Relaxed crystal structures

TiRu7O16 (Immm), relaxed in r2SCAN:
{"group": "Immm", "cell": {"a": 6.401, "b": 6.406, "c": 12.325}, "sites": [["Ti", "2a", 0, 0, 0], ["Ru", "2c", 0.5, 0.5, 0], ["Ru", "4i", 0, 0, 0.2483], ["Ru", "4j", 0.5, 0, 0.126], ["Ru", "4j", 0.5, 0, 0.3744], ["O", "4e", 0.3061, 0, 0], ["O", "4f", 0.1958, 0.5, 0], ["O", "8l", 0, 0.1962, 0.374], ["O", "8l", 0, 0.1973, 0.1222], ["O", "8m", 0.3018, 0, 0.2499]]}

Ti2FeRu3Rh2B2 (P2/m), relaxed in r2SCAN:
{"group": "P2/m", "cell": {"a": 9.077, "b": 2.991, "c": 9.158, "beta": 90.12}, "sites": [["Ti", "2m", 0.1774, 0, 0.6841], ["Ti", "2m", 0.3205, 0, 0.1731], ["Fe", "1a", 0, 0, 0], ["Fe", "1g", 0.5, 0, 0.5], ["Ru", "2n", 0.0733, 0.5, 0.2145], ["Ru", "2n", 0.2139, 0.5, 0.9277], ["Ru", "2n", 0.4296, 0.5, 0.7139], ["Rh", "1e", 0.5, 0.5, 0], ["Rh", "1f", 0, 0.5, 0.5], ["Rh", "2n", 0.2852, 0.5, 0.4285], ["B", "2m", 0.1239, 0, 0.3719], ["B", "2m", 0.3748, 0, 0.8724]]}

Ti2FeRu3Rh2B2 (Pbam), relaxed in r2SCAN:
{"group": "Pbam", "cell": {"a": 9.056, "b": 9.211, "c": 2.978}, "sites": [["Ti", "4g", 0.1732, 0.677, 0], ["Fe", "2a", 0, 0, 0], ["Ru", "2d", 0, 0.5, 0.5], ["Ru", "4h", 0.0754, 0.2121, 0.5], ["Rh", "4h", 0.2132, 0.9267, 0.5], ["B", "4g", 0.1209, 0.3714, 0]]}

BiTiRuO6 (P312), relaxed in r2SCAN:
{"group": "P312", "cell": {"a": 5.147, "c": 4.957}, "sites": [["Bi", "1a", 0, 0, 0], ["Ti", "1d", "1/3", "2/3", 0.5], ["Ru", "1f", "2/3", "1/3", 0.5], ["O", "6l", 0.3692, 0.0012, 0.2837]]}

Ti2FeRu4RhB2 (P2/m), relaxed in r2SCAN:
{"group": "P2/m", "cell": {"a": 9.081, "b": 2.976, "c": 9.158, "beta": 90.15}, "sites": [["Ti", "2m", 0.1757, 0, 0.3295], ["Ti", "2m", 0.3264, 0, 0.8189], ["Fe", "1a", 0, 0, 0], ["Fe", "1g", 0.5, 0, 0.5], ["Ru", "1e", 0.5, 0.5, 0], ["Ru", "1f", 0, 0.5, 0.5], ["Ru", "2n", 0.0735, 0.5, 0.7885], ["Ru", "2n", 0.2885, 0.5, 0.5743], ["Ru", "2n", 0.424, 0.5, 0.288], ["Rh", "2n", 0.2131, 0.5, 0.0739], ["B", "2m", 0.1243, 0, 0.6267], ["B", "2m", 0.3787, 0, 0.1275]]}

Ti6MnRu5 (Immm), relaxed in r2SCAN:
{"group": "Immm", "cell": {"a": 4.315, "b": 6.1, "c": 12.936}, "sites": [["Ti", "4g", 0, 0.2445, 0], ["Ti", "8l", 0, 0.253, 0.3359], ["Mn", "2b", 0, 0.5, 0.5], ["Ru", "2c", 0.5, 0.5, 0], ["Ru", "4i", 0, 0, 0.1665], ["Ru", "4j", 0.5, 0, 0.3332]]}
